Relaxed structures: Pm-3n V3Sb(111) on I41/amd Sn(101)

2 cells of V3Sb(111) on 4 of Sn(101), with [10-1] along [10-1]; the film is strained by −2.7% and −4.0% in the plane and +3.1% along its normal. The learned potential PET-MAD placed the film on the substrate, for up to three pairs of terminations. DFT then relaxed up to 6 Å on each side of the interface, with the rest of the substrate held and the rest of the film rigid, and the same atoms of each slab alone.

The interface (18 Sb, 40 Sn and 54 V atoms), relaxed in r2SCAN+rVV10:
112
Lattice="4.997 4.3863 0 -7.7005 8.7727 0 0 0 40.32" pbc="T T F"
Sn 0.109 3.974 7.283
Sn -3.741 8.36 7.283
Sn 0.682 8.36 7.283
Sn -3.168 12.746 7.283
Sn -2.132 5.889 7.888
Sn 2.292 5.889 7.888
Sn -5.982 10.275 7.888
Sn -1.558 10.275 7.888
Sn -1.006 2.998 9.951
Sn 3.417 2.998 9.951
Sn -4.857 7.385 9.951
Sn -0.433 7.385 9.951
Sn -3.209 4.948 10.616
Sn 1.215 4.948 10.616
Sn -7.059 9.334 10.616
Sn -2.636 9.334 10.616
Sn 2.294 2.013 12.745
Sn -1.557 6.4 12.745
Sn 2.867 6.4 12.745
Sn -0.983 10.786 12.745
Sn 0.082 3.955 13.444
Sn 4.505 3.955 13.444
Sn -3.768 8.341 13.444
Sn 0.655 8.341 13.444
Sn -2.15 9.806 15.511
Sn -2.789 5.391 15.607
Sn -1.365 2.74 15.739
Sn 0.882 0.874 15.919
Sn 1.518 5.131 15.967
Sn -4.967 7.345 16.023
Sn -0.569 7.25 16.071
Sn -4.521 11.462 16.103
Sn -0.567 4.194 18.217
Sn 1.234 8.444 18.265
Sn -1.625 9.519 18.335
Sn -4.802 7.881 18.861
Sn 0.191 0.985 18.96
Sn -4.168 11.396 19.079
Sn 2.127 5.31 19.166
Sn -2.506 6.531 19.805
V -1.41 2.848 20.593
V -0.095 9.784 20.598
V -1.879 11.852 20.624
V 1.207 3.079 20.652
V -0.369 5.223 20.72
V -2.869 9.285 20.679
Sb 0.976 7.45 21.368
Sb -5.402 9.547 21.479
V -0.323 1.126 21.989
V -4.296 7.127 22.011
V -3.813 11.664 22.006
V 2.019 4.95 22.056
V -2.368 5.068 22.137
V -1.603 7.775 22.094
Sb -1.581 10.33 22.838
Sb -0.209 3.678 22.891
V -0.221 6.3 23.538
V 2.507 6.84 23.534
V 2.012 2.401 23.568
V -6.62 8.503 23.576
V -3.81 9.03 23.564
V 0.659 9.008 23.55
Sb 3.54 4.467 24.274
Sb -2.788 6.662 24.291
V 0.111 2.113 25.038
V -1.781 4.272 25.006
V 0.989 4.814 25.021
V -5.359 7.004 25.004
V -1.245 8.715 25.008
V -3.136 10.852 25.003
Sb 0.978 7.394 25.731
Sb -5.362 9.576 25.74
V 2.324 3.393 26.471
V -4.024 5.587 26.471
V -1.259 6.119 26.475
V 3.21 6.066 26.467
V -3.139 8.259 26.467
V -2.611 12.699 26.475
Sb -0.237 3.735 27.2
Sb -1.589 10.315 27.2
V 0.761 1.367 27.89
V -2.776 4.093 27.894
V 1.31 5.766 27.898
V -0.59 7.947 27.89
V -5.038 7.959 27.898
V -4.128 10.673 27.894
Sb 3.541 4.471 28.66
Sb -2.808 6.664 28.66
V -1.443 2.682 29.384
V 1.282 3.21 29.389
V -0.578 5.316 29.377
V -2.795 9.261 29.384
V -0.07 9.789 29.389
V -1.93 11.896 29.377
Sb 0.972 7.395 29.971
Sb -5.377 9.588 29.971
V -0.18 1.115 30.847
V 2 5.084 30.845
V -4.348 7.277 30.845
V -1.532 7.694 30.847
V -2.542 5.039 30.85
V -3.894 11.618 30.85
Sb -0.244 3.744 31.653
Sb -1.596 10.324 31.653
V 1.997 2.304 32.166
V -0.16 6.394 32.172
V 2.408 6.906 32.174
V -6.509 8.587 32.172
V 0.645 8.884 32.166
V -3.941 9.099 32.174
Sb 3.536 4.48 33.1
Sb -2.813 6.674 33.1

The strained slab of Pm-3n V3Sb(111) alone (18 Sb and 54 V atoms), relaxed in r2SCAN+rVV10:
72
Lattice="4.997 4.3863 0 -7.7005 8.7727 0 0 0 25.6" pbc="T T F"
V -1.389 2.837 6.604
V 1.096 3.158 6.606
V -0.44 5.137 6.597
V -2.741 9.416 6.604
V -0.255 9.739 6.606
V -1.794 11.717 6.598
Sb 0.963 7.38 7.005
Sb -5.386 9.572 7.005
V -0.293 1.199 7.91
V 1.969 4.941 7.931
V -2.398 5.048 7.937
V -4.38 7.134 7.931
V -1.645 7.778 7.909
V -3.75 11.627 7.937
Sb -0.243 3.719 8.825
Sb -1.595 10.299 8.825
V 1.995 2.378 9.326
V -0.23 6.33 9.334
V 2.473 6.847 9.34
V -6.579 8.523 9.334
V -3.876 9.04 9.34
V 0.643 8.958 9.327
Sb 3.538 4.461 10.109
Sb -2.811 6.654 10.109
V 0.094 2.108 10.896
V -1.813 4.28 10.881
V 0.991 4.824 10.887
V -5.358 7.018 10.887
V -1.258 8.687 10.896
V -3.164 10.859 10.881
Sb 0.965 7.39 11.564
Sb -5.384 9.584 11.564
V 2.309 3.394 12.312
V -4.04 5.587 12.312
V -1.275 6.12 12.316
V 3.194 6.067 12.308
V -3.154 8.26 12.308
V -2.627 12.699 12.316
Sb -0.253 3.736 13.042
Sb -1.604 10.315 13.042
V 0.746 1.368 13.732
V -2.792 4.094 13.735
V 1.295 5.766 13.739
V -0.606 7.947 13.732
V -5.054 7.959 13.739
V -4.144 10.673 13.735
Sb 3.525 4.471 14.501
Sb -2.824 6.665 14.501
V -1.459 2.682 15.225
V 1.266 3.21 15.231
V -0.594 5.317 15.218
V -2.811 9.262 15.225
V -0.086 9.79 15.231
V -1.946 11.896 15.218
Sb 0.957 7.396 15.812
Sb -5.392 9.589 15.812
V -0.196 1.115 16.688
V -2.558 5.039 16.691
V 1.985 5.085 16.686
V -4.364 7.278 16.686
V -1.548 7.695 16.688
V -3.909 11.619 16.691
Sb -0.26 3.745 17.494
Sb -1.612 10.324 17.494
V 1.981 2.305 18.007
V -0.176 6.395 18.013
V 2.392 6.907 18.015
V -6.525 8.588 18.013
V 0.629 8.884 18.007
V -3.957 9.1 18.015
Sb 3.52 4.481 18.942
Sb -2.829 6.674 18.942

The interface (18 Sb, 40 Sn and 54 V atoms), relaxed in r2SCAN+rVV10:
112
Lattice="4.997 4.3863 0 -7.7005 8.7727 0 0 0 40.32" pbc="T T F"
Sn 0.109 3.974 7.388
Sn -3.741 8.36 7.388
Sn 0.682 8.36 7.388
Sn -3.168 12.746 7.388
Sn -2.132 5.889 7.993
Sn 2.292 5.889 7.993
Sn -5.982 10.275 7.993
Sn -1.558 10.275 7.993
Sn -1.006 2.998 10.056
Sn 3.417 2.998 10.056
Sn -4.857 7.385 10.056
Sn -0.433 7.385 10.056
Sn -3.209 4.948 10.72
Sn 1.215 4.948 10.72
Sn -7.059 9.334 10.72
Sn -2.636 9.334 10.72
Sn 2.294 2.013 12.85
Sn -1.557 6.4 12.85
Sn 2.867 6.4 12.85
Sn -0.983 10.786 12.85
Sn 0.082 3.955 13.549
Sn 4.505 3.955 13.549
Sn -3.768 8.341 13.549
Sn 0.655 8.341 13.549
Sn -2.619 5.385 15.511
Sn -6.475 9.747 15.543
Sn -2.271 9.792 15.67
Sn 1.626 5.356 15.909
Sn -1.087 2.823 16.195
Sn -4.929 7.187 16.407
Sn -0.238 7.682 16.405
Sn 3.271 2.954 16.522
Sn -1.769 5.931 18.345
Sn -7.459 8.64 18.332
Sn -3.359 8.758 18.466
Sn 2.167 1.907 19.116
Sn -0.778 3.127 19.123
Sn 1.207 5.42 19.079
Sn 0.98 8.474 19.054
Sn -1.192 10.58 19.163
Sb 3.565 4.555 20.786
Sb -2.889 6.814 20.869
V 1.126 3.313 21.394
V -0.556 5.25 21.399
V -2.753 9.598 21.396
V -0.163 9.747 21.548
V -1.904 11.909 21.518
V -1.524 2.832 21.646
Sb -5.383 9.694 22.149
Sb 0.881 7.419 22.202
V 1.968 5.057 22.949
V -0.285 1.296 22.985
V -2.456 5.121 22.976
V -4.439 7.246 22.999
V -1.667 7.88 22.985
V -3.777 11.763 22.984
Sb -0.243 3.844 23.739
Sb -1.633 10.403 23.749
V 1.967 2.494 24.383
V -0.296 6.416 24.423
V 2.478 6.951 24.407
V -6.615 8.62 24.385
V -3.878 9.144 24.409
V 0.603 9.071 24.392
Sb -2.852 6.749 25.15
Sb 3.508 4.565 25.157
V 0.072 2.225 25.875
V -1.836 4.369 25.868
V 0.954 4.92 25.885
V -5.4 7.114 25.878
V -1.292 8.792 25.884
V -3.191 10.953 25.876
Sb 0.933 7.49 26.61
Sb -5.415 9.684 26.61
V 2.28 3.494 27.339
V -4.069 5.687 27.339
V -1.304 6.22 27.343
V 3.166 6.166 27.335
V -3.183 8.36 27.335
V -2.655 12.799 27.343
Sb -0.282 3.837 28.05
Sb -1.634 10.416 28.05
V 0.707 1.475 28.738
V -2.812 4.198 28.742
V 1.266 5.857 28.748
V -5.083 8.05 28.748
V -0.644 8.054 28.738
V -4.163 10.777 28.742
Sb 3.496 4.571 29.519
Sb -2.853 6.764 29.519
V -1.463 2.787 30.279
V 1.218 3.332 30.286
V -0.63 5.389 30.275
V -2.814 9.367 30.279
V -0.134 9.912 30.286
V -1.982 11.969 30.275
Sb 0.924 7.498 30.784
Sb -5.424 9.691 30.784
V -0.235 1.214 31.718
V -2.58 5.146 31.715
V 1.952 5.178 31.706
V -4.397 7.371 31.706
V -1.587 7.793 31.718
V -3.932 11.725 31.715
Sb -0.29 3.839 32.621
Sb -1.642 10.419 32.621
V 1.96 2.377 32.984
V -0.179 6.512 32.992
V 2.327 7.012 32.99
V -6.528 8.706 32.992
V 0.608 8.957 32.984
V -4.021 9.206 32.99

The strained slab of Pm-3n V3Sb(111) alone (18 Sb and 54 V atoms), relaxed in r2SCAN+rVV10:
72
Lattice="4.997 4.3863 0 -7.7005 8.7727 0 0 0 25.6" pbc="T T F"
Sb 3.513 4.524 6.648
Sb -2.835 6.718 6.648
V -1.427 2.84 7.562
V 1.136 3.267 7.571
V -0.55 5.272 7.559
V -2.779 9.419 7.562
V -0.215 9.847 7.571
V -1.902 11.852 7.559
Sb 0.936 7.456 8.087
Sb -5.412 9.65 8.088
V -0.317 1.3 8.896
V 1.913 5.003 8.895
V -2.424 5.125 8.908
V -4.436 7.197 8.894
V -1.669 7.879 8.896
V -3.775 11.705 8.909
Sb -0.283 3.804 9.77
Sb -1.634 10.383 9.77
V 1.945 2.467 10.336
V -0.274 6.396 10.343
V -6.622 8.589 10.343
V 0.594 9.046 10.336
V 2.456 6.933 10.352
V -3.893 9.126 10.352
Sb 3.498 4.541 11.089
Sb -2.851 6.734 11.089
V -1.862 4.353 11.837
V 0.954 4.911 11.844
V -5.395 7.105 11.844
V -3.214 10.933 11.837
V 0.064 2.184 11.852
V -1.288 8.764 11.852
Sb 0.925 7.47 12.563
Sb -5.424 9.663 12.563
V 2.271 3.473 13.292
V -4.077 5.666 13.292
V 3.157 6.146 13.288
V -1.312 6.199 13.296
V -3.192 8.339 13.288
V -2.664 12.778 13.296
Sb -0.291 3.816 14.004
Sb -1.643 10.396 14.004
V 0.699 1.454 14.691
V -2.82 4.177 14.695
V 1.257 5.836 14.701
V -5.091 8.03 14.701
V -0.653 8.034 14.691
V -4.172 10.756 14.695
Sb 3.488 4.55 15.472
Sb -2.861 6.743 15.472
V -1.471 2.767 16.232
V 1.209 3.311 16.239
V -0.639 5.369 16.228
V -2.823 9.346 16.232
V -0.143 9.891 16.239
V -1.99 11.948 16.228
Sb 0.916 7.477 16.737
Sb -5.433 9.671 16.737
V -0.244 1.193 17.671
V -2.589 5.125 17.668
V 1.943 5.157 17.659
V -4.406 7.351 17.659
V -1.595 7.773 17.671
V -3.94 11.704 17.668
Sb -0.299 3.819 18.574
Sb -1.651 10.398 18.574
V 1.952 2.357 18.937
V -0.187 6.492 18.945
V 2.319 6.992 18.943
V -6.536 8.685 18.945
V 0.6 8.936 18.937
V -4.03 9.185 18.943
